Relaxed surfaces of Sc3SbGe6Te12 (P-1)

Miller indices refer to the conventional cell with roughly a = 7.3 Å, b = 7.3 Å, c = 13.9 Å, alpha = 95.2°, beta = 79.8°, gamma = 119.6°. A slab's termination, or an adsorbate's site, needn't be the most stable one. Unless it was free, the lattice is the bulk crystal's, which may come from another functional.

A (10-1) slab (12 Ge, 2 Sb, 6 Sc and 24 Te atoms), relaxed in r2SCAN+rVV10:
44
Lattice="7.2828 0 0 -2.3907 16.1212 0 0 0 25.6598" pbc="T T F"
Te 2.521 12.171 7.439
Te 1.348 8.378 7.514
Ge 4.683 13.511 8.384
Ge 2.457 6.132 8.596
Sc 3.55 9.773 8.612
Te 4.893 7.198 8.957
Te -1.147 11.24 9.105
Te 0.122 15.285 9.213
Te 3.61 3.114 9.272
Sc 1.309 12.727 10.004
Sb 6.033 4.57 10.122
Ge 0.319 8.655 10.065
Ge 4.511 0.756 10.188
Te 3.748 14.132 10.904
Te 0.076 2.017 11.08
Te 2.417 10.184 11.11
Te 1.327 6.216 11.182
Ge 5.138 11.743 11.741
Sc -1.084 15.542 11.819
Ge 2.354 3.39 11.89
Te 0.103 13.066 12.675
Te 4.997 5.15 12.787
Te 3.606 0.903 12.873
Te -1.173 9.108 12.985
Ge 6.249 2.662 13.77
Sc 0.013 6.632 13.84
Ge 1.074 10.431 13.919
Te 3.795 11.99 14.55
Te 4.885 15.958 14.478
Te 1.244 4.036 14.58
Te 2.464 8.042 14.756
Sb 2.569 1.483 15.538
Ge 4.092 5.296 15.472
Ge -1.39 13.518 15.595
Sc 4.903 9.447 15.656
Te 4.993 2.939 16.388
Te 6.09 6.889 16.447
Te 0.076 10.934 16.554
Te 1.319 14.976 16.702
Sc 2.662 12.401 17.048
Ge 3.755 16.042 17.064
Ge 1.529 8.662 17.276
Te 4.864 13.796 18.145
Te 3.691 10.002 18.22

A (01-1) slab (24 Ge, 4 Sb, 12 Sc and 48 Te atoms), relaxed in r2SCAN+rVV10 with the first 30 atoms held:
88
Lattice="14.6684 0 0 -1.1365 15.073 0 0 0 26.4239" pbc="T T F"
Ge 1.566 10.662 11.261
Ge 8.9 10.662 11.261
Te 4.936 5.03 11.507
Te 12.27 5.03 11.507
Ge 0.144 14.513 11.522
Ge 7.478 14.513 11.522
Te 3.754 8.998 11.972
Te 11.088 8.998 11.972
Ge 0.338 3.555 12.199
Ge 7.672 3.555 12.199
Te 2.574 13.06 12.399
Te 9.908 13.06 12.399
Te 2.55 1.967 12.958
Te 9.884 1.967 12.958
Sb 5.044 11.485 13.212
Sb 12.378 11.485 13.212
Te 1.34 5.93 13.466
Te 8.674 5.93 13.466
Te 0.18 9.91 14.025
Te 7.514 9.91 14.025
Ge 3.552 4.342 14.225
Ge 10.886 4.342 14.225
Te -1.001 13.972 14.451
Te 6.333 13.972 14.451
Te 6.288 2.867 14.916
Te 13.622 2.867 14.916
Ge 2.609 8.458 14.902
Ge 9.944 8.458 14.902
Ge 1.187 12.308 15.163
Ge 8.521 12.308 15.163
Te 4.815 3.372 7.732
Te 12.23 3.357 7.741
Sb 8.787 8.813 7.985
Te 3.572 7.294 8.236
Te 11.139 7.252 8.218
Ge 14.345 1.985 8.518
Ge 7.087 2.075 8.506
Te 2.544 11.321 8.717
Te 9.809 11.362 8.725
Ge 5.684 5.71 8.948
Te 2.583 0.205 9.186
Te 9.92 0.167 9.165
Ge 13.553 5.71 9.227
Ge 4.59 9.615 9.375
Te 1.277 4.154 9.629
Ge 12.404 9.487 9.582
Te 8.664 4.14 9.652
Sc 3.678 13.636 9.954
Sc 11.066 13.764 10.005
Te 0.102 8.123 10.091
Sc 11.11 2.624 10.222
Sc 3.817 2.599 10.281
Te 7.521 8.123 10.35
Te 13.517 12.271 10.392
Te 6.2 12.258 10.497
Sc 2.528 6.607 10.781
Sc 9.905 6.569 10.775
Te 6.198 1.087 10.895
Te 13.501 1.086 10.992
Te 5.057 6.812 15.432
Te 12.36 6.81 15.529
Sc 1.362 1.29 15.643
Sc 8.653 1.328 15.649
Te 11.222 10.713 15.927
Te 3.904 10.699 16.032
Sc 0.073 5.299 16.143
Te 9.901 14.848 16.074
Sc 7.448 5.273 16.201
Te 2.652 14.848 16.333
Sc 6.355 9.207 16.419
Sc 13.744 9.334 16.47
Te 2.612 3.743 16.794
Te 9.894 3.757 16.772
Ge 5.018 13.483 16.842
Ge 12.832 13.355 17.048
Ge 5.005 2.187 17.196
Te 1.307 7.693 17.238
Te 8.638 7.73 17.259
Ge 12.874 2.187 17.476
Te 0.209 11.649 17.707
Te 7.613 11.609 17.699
Ge 11.471 5.823 17.918
Ge 4.213 5.912 17.905
Te 0.318 0.603 18.188
Te 7.419 0.645 18.206
Sb 8.634 14.157 18.439
Te 6.328 4.54 18.683
Te 13.743 4.526 18.691

A (100) slab (12 Ge, 2 Sb, 6 Sc and 24 Te atoms), relaxed in r2SCAN+rVV10 with the first 16 atoms held:
44
Lattice="7.2828 0 0 1.2738 13.8701 0 0 0 28.1141" pbc="T T F"
Ge 5.066 13.64 11.693
Te 6.087 1.355 12.094
Te 3.647 4.656 12.591
Sb 6.111 6.452 12.925
Te 1.292 8.247 13.259
Te 6.134 11.548 13.756
Ge 8.429 13.134 14.157
Te 2.456 1.018 14.3
Ge 4.667 2.736 14.358
Te 7.354 4.393 14.823
Ge 2.367 6.04 15.199
Te 4.966 7.87 15.358
Sc 7.316 9.575 15.535
Te 2.513 11.227 15.815
Sc 4.938 12.903 16.078
Te 6.09 0.71 16.341
Te 2.584 12.505 7.509
Ge 3.649 0.321 8.036
Te 6.071 2.032 8.015
Te 3.566 5.292 8.547
Ge 5.867 6.753 8.86
Te 1.477 8.842 8.981
Sc 3.563 10.727 9.436
Te 6.143 12.19 9.48
Sc 0.02 0.046 9.642
Te 2.45 1.669 10.071
Sc 4.893 3.346 10.244
Te 7.247 5.072 10.554
Ge 2.556 6.852 10.552
Te 4.938 8.44 10.878
Ge 7.693 10.001 11.263
Te 2.43 11.965 11.629
Sc 1.314 2.313 16.671
Te 3.635 4.064 16.831
Ge 6.272 6.132 17.082
Te 1.294 7.598 17.299
Te 6.127 10.919 17.841
Ge 4.081 8.868 17.852
Ge 1.292 12.587 17.858
Te 2.47 0.357 18.43
Te 7.169 3.568 18.87
Sb 2.485 4.778 19.288
Te 5.101 7.019 19.418
Ge 1.795 2.242 20.282

A (100) slab (12 Ge, 2 Sb, 6 Sc and 24 Te atoms), relaxed in r2SCAN+rVV10 with the first 16 atoms held:
44
Lattice="7.2828 0 0 1.2738 13.8701 0 0 0 28.1141" pbc="T T F"
Ge 5.066 13.64 11.693
Te 6.087 1.355 12.094
Te 3.647 4.656 12.591
Sb 6.111 6.452 12.925
Te 1.292 8.247 13.259
Te 6.134 11.548 13.756
Ge 8.429 13.134 14.157
Te 2.456 1.018 14.3
Ge 4.667 2.736 14.358
Te 7.354 4.393 14.823
Ge 2.367 6.04 15.199
Te 4.966 7.87 15.358
Sc 7.316 9.575 15.535
Te 2.513 11.227 15.815
Sc 4.938 12.903 16.078
Te 6.09 0.71 16.341
Te 2.589 12.51 7.506
Ge 3.651 0.317 8.048
Te 6.061 2.015 8.007
Te 3.583 5.292 8.537
Ge 5.891 6.757 8.846
Te 1.476 8.837 8.986
Sc 3.563 10.72 9.428
Te 6.148 12.177 9.473
Sc 0.016 0.043 9.65
Te 2.453 1.666 10.08
Sc 4.903 3.347 10.238
Ge 2.59 6.848 10.545
Te 7.248 5.083 10.574
Te 4.953 8.452 10.851
Ge 7.687 10.016 11.259
Te 2.438 11.957 11.629
Sc 1.283 2.295 16.642
Te 3.605 4.12 16.848
Ge 6.257 5.725 17.186
Te 1.23 7.464 17.344
Ge 4.17 9.191 17.643
Te 6.219 10.923 17.854
Ge 1.569 12.777 17.89
Te 2.519 0.388 18.377
Te 7.271 3.661 18.857
Ge 2.58 3.97 19.394
Te 5.044 7.274 19.452
Sb 2.367 6.661 19.818

A (1-23) slab (24 Ge, 4 Sb, 12 Sc and 48 Te atoms), relaxed in r2SCAN+rVV10 with the first 44 atoms held:
88
Lattice="12.7592 0 0 -4.2431 16.7614 0 0 0 24.2281" pbc="T T F"
Ge -0.108 16.657 10.428
Ge 4.472 4.159 10.471
Ge 0.215 12.558 10.498
Te -2.149 14.741 10.538
Te 2.098 14.682 10.549
Sc 0.05 0.063 10.62
Te 2.112 2.113 10.613
Te 6.407 2.102 10.606
Te 10.723 2.115 10.616
Sc 0.026 4.19 10.625
Te 2.089 6.265 10.634
Te 6.404 6.277 10.643
Te 10.7 6.266 10.636
Sc 0.002 8.317 10.63
Te 2.092 10.431 10.619
Sb 4.284 12.57 10.625
Te 6.477 14.71 10.63
Te -2.042 10.4 10.711
Te 6.471 10.459 10.7
Ge 8.34 4.221 10.779
Ge 8.676 8.483 10.821
Ge 8.354 12.583 10.751
Ge 10.528 1.991 13.407
Ge 10.865 6.254 13.449
Te 12.734 0.015 13.528
Te 8.487 0.074 13.517
Ge 6.608 14.652 13.477
Te 4.354 0.044 13.609
Sc 6.443 2.158 13.598
Te 0.041 4.197 13.585
Te 4.356 4.209 13.595
Te 8.505 4.208 13.592
Sc 6.419 6.285 13.603
Te 0.038 8.372 13.622
Te 4.334 8.361 13.615
Te 8.482 8.36 13.612
Sc 6.395 10.411 13.608
Te 8.485 12.525 13.598
Sb -2.082 14.665 13.603
Te 4.351 12.495 13.69
Te 0.104 12.554 13.679
Ge 1.987 14.678 13.73
Ge 1.973 6.315 13.758
Ge 2.31 10.578 13.8
Te 4.153 16.758 7.147
Te 4.429 8.173 7.366
Te 8.367 4.154 7.508
Te 4.227 12.719 7.548
Te 4.372 0.024 7.641
Te 4.364 4.099 7.658
Te 0.143 12.604 7.687
Te 12.717 0.015 7.757
Sc 6.458 2.09 7.819
Ge 10.852 2.127 7.844
Te -0.054 4.211 7.758
Sc 6.376 6.157 7.834
Te 0.144 8.359 7.763
Te 8.423 12.535 7.804
Sc 2.182 14.766 7.771
Ge 6.018 14.857 7.828
Ge 1.79 2.162 7.895
Ge 2.274 6.532 7.905
Te 8.471 8.292 7.861
Ge 6.567 10.26 7.863
Ge 1.974 10.447 7.851
Sb -2.301 10.627 7.876
Ge 4.172 3.943 16.323
Ge 4.655 8.312 16.333
Ge 4.471 0.027 16.377
Ge 12.637 0.215 16.365
Te 10.734 2.183 16.367
Sc 0.069 4.317 16.394
Ge 8.352 8.347 16.384
Sc -0.012 8.384 16.41
Ge 8.943 12.379 16.401
Te 6.538 14.7 16.424
Sb 4.504 16.609 16.352
Te 6.301 2.116 16.465
Te 6.5 6.263 16.47
Te 6.488 10.459 16.471
Sc 0.02 12.47 16.457
Te 2.059 14.631 16.541
Te 2.081 6.375 16.57
Te 2.073 10.451 16.587
Te 10.838 6.32 16.72
Te -2.025 14.516 16.68
Te 2.016 2.302 16.862
Te -1.95 10.478 17.081

A (113) slab (24 Ge, 4 Sb, 12 Sc and 48 Te atoms), relaxed in r2SCAN+rVV10 with the first 44 atoms held:
88
Lattice="12.6306 0 0 -4.2437 16.8902 0 0 0 24.2022" pbc="T T F"
Ge 0.094 12.827 10.436
Ge 3.989 0.004 10.495
Te 6.282 2.128 10.548
Sc 4.217 4.201 10.544
Te 10.506 6.348 10.531
Ge -0.205 8.455 10.488
Sc 0 0 10.608
Te 2.09 2.096 10.601
Te 10.543 2.074 10.623
Te 2.096 6.208 10.593
Te 6.288 6.242 10.639
Sb 4.193 8.445 10.608
Te 2.099 10.649 10.577
Te 6.291 10.683 10.624
Te -2.156 14.816 10.594
Te 6.297 14.794 10.616
Ge 8.592 8.435 10.728
Te -2.12 10.542 10.685
Sc 4.17 12.689 10.672
Te 2.105 14.762 10.668
Ge 4.398 16.887 10.722
Ge 8.293 4.064 10.781
Ge 6.439 10.678 13.422
Sc 10.562 2.053 13.53
Te 4.221 4.2 13.517
Ge 6.14 6.306 13.474
Ge 6.09 14.745 13.48
Te 8.384 16.87 13.534
Te 0.002 4.093 13.625
Te 8.441 4.059 13.579
Sb 10.538 6.297 13.594
Te 0.005 8.534 13.609
Te 8.444 8.5 13.563
Te 0.011 12.646 13.602
Te 4.189 12.668 13.58
Sc 2.101 14.742 13.594
Te 0.013 16.815 13.608
Te 4.192 16.838 13.586
Ge 2.306 6.287 13.714
Te 4.225 8.394 13.671
Sc -2.115 10.541 13.658
Te 8.45 12.614 13.654
Ge -1.888 14.738 13.708
Ge 2.007 1.915 13.766
Te 8.475 12.865 7.221
Te -0.172 4.319 7.36
Te 4.171 0.08 7.622
Te -0.078 8.386 7.639
Te 8.417 8.359 7.62
Te 4.242 4.18 7.661
Te 8.355 4.195 7.69
Sc 10.529 6.35 7.749
Te 4.23 8.531 7.712
Te -0.05 12.846 7.721
Te -4.2 16.842 7.69
Te 8.338 0.068 7.793
Sc 6.308 2.138 7.802
Ge 10.157 2.15 7.803
Ge 2.307 2.21 7.829
Ge 1.697 6.189 7.828
Sb -2.413 10.581 7.75
Ge 2.328 10.624 7.845
Te 4.184 12.729 7.784
Sc -2.114 14.793 7.82
Ge 6.034 10.672 7.852
Ge 6.47 14.862 7.859
Ge 4.018 16.769 16.343
Te 10.548 2.013 16.418
Ge -0.227 4.118 16.357
Ge 8.698 4.07 16.35
Ge 0.404 8.553 16.375
Ge -0.206 12.532 16.373
Ge 4.575 12.592 16.399
Sc 8.424 12.604 16.4
Te 6.394 14.674 16.409
Sc -0.028 16.839 16.383
Te 2.151 1.895 16.482
Sb 4.514 4.161 16.452
Te 10.502 6.211 16.49
Sc 4.203 8.392 16.453
Te 6.377 10.546 16.512
Te -2.141 10.561 16.541
Te 2.058 14.79 16.513
Te 2.18 6.355 16.563
Te 6.315 6.383 16.582
Te -2.069 14.662 16.58
Te 2.273 10.423 16.842
Te 6.256 1.877 16.982

A (-212) slab (24 Ge, 4 Sb, 12 Sc and 48 Te atoms), relaxed in r2SCAN+rVV10 with the first 44 atoms held:
88
Lattice="12.6704 0 0 0.0435 16.8471 0 0 0 24.1674" pbc="T T F"
Ge 2.128 2.322 10.434
Te 0.135 8.418 10.538
Te 8.558 8.377 10.5
Ge 10.621 10.73 10.453
Te 0.019 0.023 10.633
Te 8.477 0.043 10.595
Te 4.298 0.074 10.56
Sc 6.378 2.131 10.592
Te 0.067 4.239 10.55
Te 4.28 4.219 10.588
Te 8.459 4.188 10.623
Sc 2.124 6.294 10.565
Ge 6.65 6.326 10.567
Te 4.224 8.398 10.605
Sb 6.4 10.555 10.592
Te 8.576 12.711 10.578
Te 12.664 12.692 10.646
Ge 6.149 14.783 10.617
Sc 10.676 14.815 10.618
Ge 10.628 1.941 10.749
Ge 2.179 10.379 10.73
Te 4.242 12.732 10.684
Ge 8.42 0.191 13.418
Ge 4.243 8.599 13.437
Te 6.359 2.108 13.534
Sc 8.416 4.163 13.549
Te 2.18 6.246 13.484
Te 6.428 6.287 13.522
Te 10.634 14.79 13.544
Sc 0 0 13.576
Te 2.08 2.057 13.607
Te 10.572 2.088 13.572
Ge 0.272 4.195 13.551
Te 10.516 6.267 13.589
Sb 0.022 8.424 13.576
Te 2.198 10.58 13.562
Te 6.286 10.561 13.63
Sc 4.298 12.684 13.602
Ge 12.442 12.652 13.601
Te 6.354 14.739 13.617
Te 2.142 14.759 13.579
Ge 8.471 8.248 13.714
Te 10.534 10.601 13.668
Ge 4.294 16.657 13.733
Te 10.616 6.329 7.312
Te 2.292 14.862 7.377
Te 2.159 2.192 7.584
Te 10.728 2.235 7.562
Te 2.242 10.532 7.632
Te 6.574 10.475 7.626
Te 10.58 10.489 7.634
Te 6.32 2.055 7.685
Te 2.127 6.302 7.658
Te 6.497 6.37 7.744
Te 6.316 14.865 7.74
Sc 4.283 0.041 7.816
Ge 12.368 0.102 7.836
Ge 4.385 4.002 7.84
Sc 0.014 4.3 7.756
Ge 8.619 4.527 7.79
Sc 8.55 8.348 7.763
Ge 0.429 8.501 7.775
Ge 8.554 12.469 7.821
Sb 0.255 12.667 7.769
Ge 4.27 13.057 7.819
Te 10.591 14.883 7.787
Ge 6.681 2.029 16.332
Ge 2.152 5.921 16.349
Ge 10.538 6.509 16.346
Ge 2.037 14.976 16.328
Sc 2.095 2.091 16.352
Te 0.106 4.113 16.427
Te 8.501 4.095 16.38
Sb 6.167 6.311 16.398
Ge 5.993 10.477 16.392
Sc 10.542 10.63 16.404
Te 12.595 12.609 16.423
Ge 10.473 14.451 16.378
Sc 6.408 14.678 16.412
Te 0.058 0.076 16.482
Te 4.18 8.446 16.535
Te 8.512 8.49 16.533
Te 12.518 8.503 16.542
Te 4.295 12.676 16.509
Te 8.364 16.743 16.605
Te 4.263 16.786 16.583
Te 4.129 4.116 16.79
Te 8.476 12.65 16.855

A (010) slab (12 Ge, 2 Sb, 6 Sc and 24 Te atoms), relaxed in r2SCAN+rVV10:
44
Lattice="7.3342 0 0 2.4565 13.7102 0 0 0 25.5746" pbc="T T F"
Te 5.905 8.82 7.162
Te 8.794 11.937 7.346
Te 3.571 5.044 7.425
Te 1.199 1.637 7.487
Ge 1.334 6.619 7.697
Ge 3.39 0.06 7.811
Sc 3.667 10.322 7.946
Ge 7.332 10.237 9.033
Ge 2.398 3.265 9.331
Sb 4.857 6.612 9.44
Te 2.299 8.476 9.531
Sc 9.788 13.707 9.535
Te 4.872 1.635 9.607
Te 7.399 5.063 9.645
Te 4.885 12.04 9.76
Te 1.143 1.643 11.609
Te 3.796 5.031 11.686
Te 8.528 11.98 11.707
Sc 6.152 3.381 11.783
Te 6.18 8.616 11.79
Ge 3.851 0.039 11.953
Ge 8.398 6.905 11.976
Ge 5.133 6.772 13.599
Ge 9.681 13.638 13.622
Te 7.352 5.061 13.785
Sc 7.38 10.296 13.792
Te 5.004 1.697 13.868
Te 2.402 8.647 13.889
Te 5.055 12.034 13.966
Te 1.312 1.637 15.814
Te 6.133 8.614 15.93
Te 3.899 5.201 16.043
Te 8.66 12.043 15.968
Sc 6.2 13.68 16.039
Sb 1.341 7.066 16.135
Ge 3.799 10.412 16.244
Ge 6.2 3.441 16.542
Sc 2.531 3.356 17.628
Ge 2.808 13.617 17.764
Ge 4.864 7.059 17.877
Te 2.627 8.633 18.15
Te 4.999 12.04 18.087
Te 4.738 1.74 18.228
Te 7.627 4.857 18.413

A (11-1) slab (18 Ge, 3 Sb, 9 Sc and 36 Te atoms), relaxed in r2SCAN+rVV10 with the first 32 atoms held:
66
Lattice="12.6306 0 0 -4.1247 14.5422 0 0 0 27.0649" pbc="T T F"
Te 8.435 2.416 11.021
Te 10.566 6.011 10.957
Te -2.037 13.347 10.974
Te 6.416 13.353 11.005
Te 4.257 2.421 11.052
Te 2.156 5.982 11.108
Te 6.347 6.039 11.106
Te 4.285 9.757 11.069
Te 2.224 13.377 11.061
Ge 0.213 12.082 12.518
Ge 10.334 1.135 12.679
Sc 6.345 1.227 12.747
Sc 4.276 4.797 12.728
Ge 6.2 8.404 12.67
Sb -2.033 8.498 12.747
Ge 2.356 1.318 12.815
Ge 2.366 8.591 12.823
Sc 4.289 12.198 12.766
Ge 8.352 4.913 12.976
Te 8.433 0.032 14.442
Te 6.342 3.618 14.433
Te 4.28 7.238 14.425
Te 2.218 10.956 14.387
Te 6.41 11.013 14.386
Te 4.255 0.037 14.472
Te 0.063 0.062 14.529
Te 2.15 3.643 14.489
Te 10.602 3.648 14.52
Te -2.001 10.984 14.537
Te 8.501 7.208 14.576
Te 0.062 7.266 14.574
Ge 6.558 13.309 15.986
Te 6.485 8.565 7.504
Te 8.709 12.203 7.539
Te -1.953 8.72 7.63
Te 10.727 1.262 7.672
Te -0.165 4.92 7.679
Ge 6.764 10.88 8.912
Ge -0.249 7.191 9.241
Ge 8.698 7.681 9.154
Ge 8.833 0.197 9.342
Sb 4.563 7.456 9.34
Sc 10.801 3.478 9.442
Ge 1.805 3.906 9.36
Sc 8.464 14.395 9.415
Sc -2.166 10.95 9.455
Te 0.18 2.37 10.982
Te 0.122 9.822 10.95
Te 8.39 9.779 10.954
Ge 3.908 2.263 16.122
Sb 4.094 9.629 16.08
Sc -2.195 13.441 16.174
Ge 8.773 2.633 16.294
Ge -0.135 9.407 16.32
Ge 8.804 9.897 16.317
Sc 0.066 2.404 16.356
Sc 10.598 6.034 16.365
Ge 1.981 6.353 16.38
Te 8.552 12.17 17.815
Te 2.168 1.136 17.893
Te 8.499 4.869 17.912
Te 2.152 8.499 17.937
Te 10.609 1.308 17.976
Te 0.133 4.838 17.966
Te -2.046 8.448 17.953
Ge 10.551 3.749 19.251

A (102) slab (18 Ge, 3 Sb, 9 Sc and 36 Te atoms), relaxed in r2SCAN+rVV10 with the first 33 atoms held:
66
Lattice="7.2828 0 0 1.3199 17.3651 0 0 0 30.7982" pbc="T T F"
Te 3.637 7.898 11.989
Sc 3.698 14.682 12.158
Te 2.456 3.988 12.487
Sb 2.492 10.64 12.632
Te 2.528 17.292 12.777
Sc 1.286 6.598 13.106
Te 1.347 13.382 13.275
Ge 7.155 2.679 13.663
Te 7.311 9.164 13.706
Ge 7.6 16.069 13.985
Te 6.09 5.259 14.114
Te 4.861 1.297 14.539
Ge 6.031 12.009 14.494
Te 4.913 14.592 14.869
Sc 3.664 3.915 15.15
Te 3.736 10.604 15.432
Te 2.468 6.534 15.762
Ge 2.618 13.187 15.806
Te 1.239 2.572 16.187
Ge 1.049 9.127 16.316
Ge 7.457 5.152 16.638
Te 1.338 16.032 16.594
Te 7.302 11.813 17.026
Sc 6.043 1.232 17.194
Te 6.121 7.903 17.523
Sb 6.157 14.556 17.669
Te 4.873 3.843 17.814
Sc 4.951 10.514 18.143
Te 5.012 17.298 18.311
Ge 3.537 6.594 18.7
Te 3.693 13.079 18.743
Ge 2.662 2.619 19.022
Te 2.472 9.174 19.15
Te 6.103 0.358 7.432
Sc 4.719 2.6 8.437
Te 3.85 5.215 8.45
Ge 5.212 16.384 8.527
Te 2.394 1.251 9.1
Ge 3.483 12.216 9.22
Ge 2.371 8.129 9.533
Te 2.504 14.72 9.507
Te 1.208 10.729 9.928
Sc 8.554 17.252 10.093
Te 7.48 6.683 10.382
Te 6.125 2.603 10.818
Ge 4.602 5.138 11.018
Ge 6.327 9.029 11.143
Te 6.158 16.027 11.118
Te 4.917 12.107 11.528
Ge 3.734 1.259 11.69
Te 1.196 5.233 19.487
Ge 2.454 16.01 19.598
Te 7.269 1.164 19.924
Sc 7.284 7.958 20.256
Te 7.362 14.429 20.374
Te 6.113 10.454 20.721
Ge 6.02 16.883 20.885
Ge 4.908 13.29 21.174
Te 4.837 6.501 21.252
Te 3.624 2.617 21.691
Ge 3.549 8.868 21.685
Te 3.712 15.72 21.994
Sc 2.263 5.248 22.064
Sb 1.13 1.649 22.571
Te 1.235 7.737 22.85
Te 7.393 4.031 23.415

A (1-10) slab (12 Ge, 2 Sb, 6 Sc and 24 Te atoms), relaxed in r2SCAN+rVV10 with the first 16 atoms held:
44
Lattice="7.3571 0 0 1.1879 13.8777 0 0 0 26.8758" pbc="T T F"
Te 1.246 8.177 11.113
Sc 3.659 9.889 11.397
Te 6.032 11.55 11.658
Ge 1.25 13.322 11.686
Te 2.414 1.023 12.162
Ge 5.089 2.688 12.529
Te 7.364 4.32 12.653
Ge 2.495 6.214 12.758
Te 4.757 7.875 13.187
Te 2.429 11.23 13.689
Sc 4.815 12.899 13.973
Te 6.014 0.689 14.258
Te 3.686 4.044 14.76
Ge 5.947 5.706 15.188
Te 1.079 7.6 15.294
Ge 3.354 9.231 15.418
Te 6.182 12.373 7.408
Te 2.205 1.651 7.906
Sc 8.528 13.816 8.102
Te 7.398 5.037 8.524
Ge 2.281 6.675 9.034
Te 4.797 8.619 9.048
Ge 6.897 10.478 9.239
Te 2.431 11.823 9.518
Ge 4.647 13.656 9.611
Te 6.087 1.388 10.099
Sc 1.164 3.016 10.274
Te 3.547 4.74 10.579
Sb 6.132 6.432 10.697
Te 5.935 10.951 15.963
Te 2.349 0.397 16.284
Ge 8.329 12.451 16.404
Sc 4.775 1.999 16.585
Te 7.259 3.714 16.892
Sb 2.385 5.584 17.224
Te 4.943 7.189 17.488
Sc 7.418 8.835 17.529
Te 2.216 10.539 17.935
Ge 4.865 12.525 17.982
Te 5.994 0.125 18.434
Ge 1.369 1.898 18.409
Te 3.604 3.374 18.903
Ge 6.24 5.284 19.006
Te 1.054 6.953 19.455

A (-111) slab (12 Ge, 2 Sb, 6 Sc and 24 Te atoms), relaxed in r2SCAN+rVV10:
44
Lattice="7.3571 0 0 -2.4395 16.1135 0 0 0 25.7053" pbc="T T F"
Te -1.039 6.953 7.504
Te 0.245 10.731 7.468
Ge 2.394 12.141 8.448
Ge 0.123 4.701 8.544
Sc 1.177 8.263 8.629
Te 2.562 5.719 9.076
Te 3.707 9.802 9.174
Te 4.983 13.992 9.237
Te 1.37 1.84 9.281
Sb -1.143 11.349 10.037
Ge 5.285 7.282 10.069
Ge -0.247 15.519 10.176
Sc 3.591 3.306 10.374
Te 4.97 0.79 10.998
Te 1.413 12.791 10.963
Te 6.077 4.696 11.05
Te 0.062 8.656 11.138
Ge -0.033 2.034 11.827
Ge 2.702 10.402 11.831
Sc 3.782 14.308 11.824
Te 4.866 11.817 12.805
Te -1.196 15.686 12.79
Te 2.486 3.745 12.915
Te 3.781 7.615 12.9
Ge 3.763 1.284 13.878
Sc 4.865 5.124 13.881
Ge 5.945 9.03 13.875
Te 1.228 10.775 14.567
Te 6.117 2.528 14.707
Te -0.122 6.641 14.742
Te 2.57 14.735 14.655
Sc 0.139 0.012 15.332
Ge 1.537 3.912 15.529
Ge 3.362 12.15 15.636
Sb 2.433 8.082 15.669
Te 2.359 1.478 16.424
Te 3.664 5.44 16.469
Te 4.941 9.629 16.531
Te -1.272 13.713 16.629
Sc 0.113 11.169 17.076
Ge 1.167 14.73 17.161
Ge -1.104 7.291 17.257
Te 1.045 8.7 18.237
Te 2.329 12.478 18.202
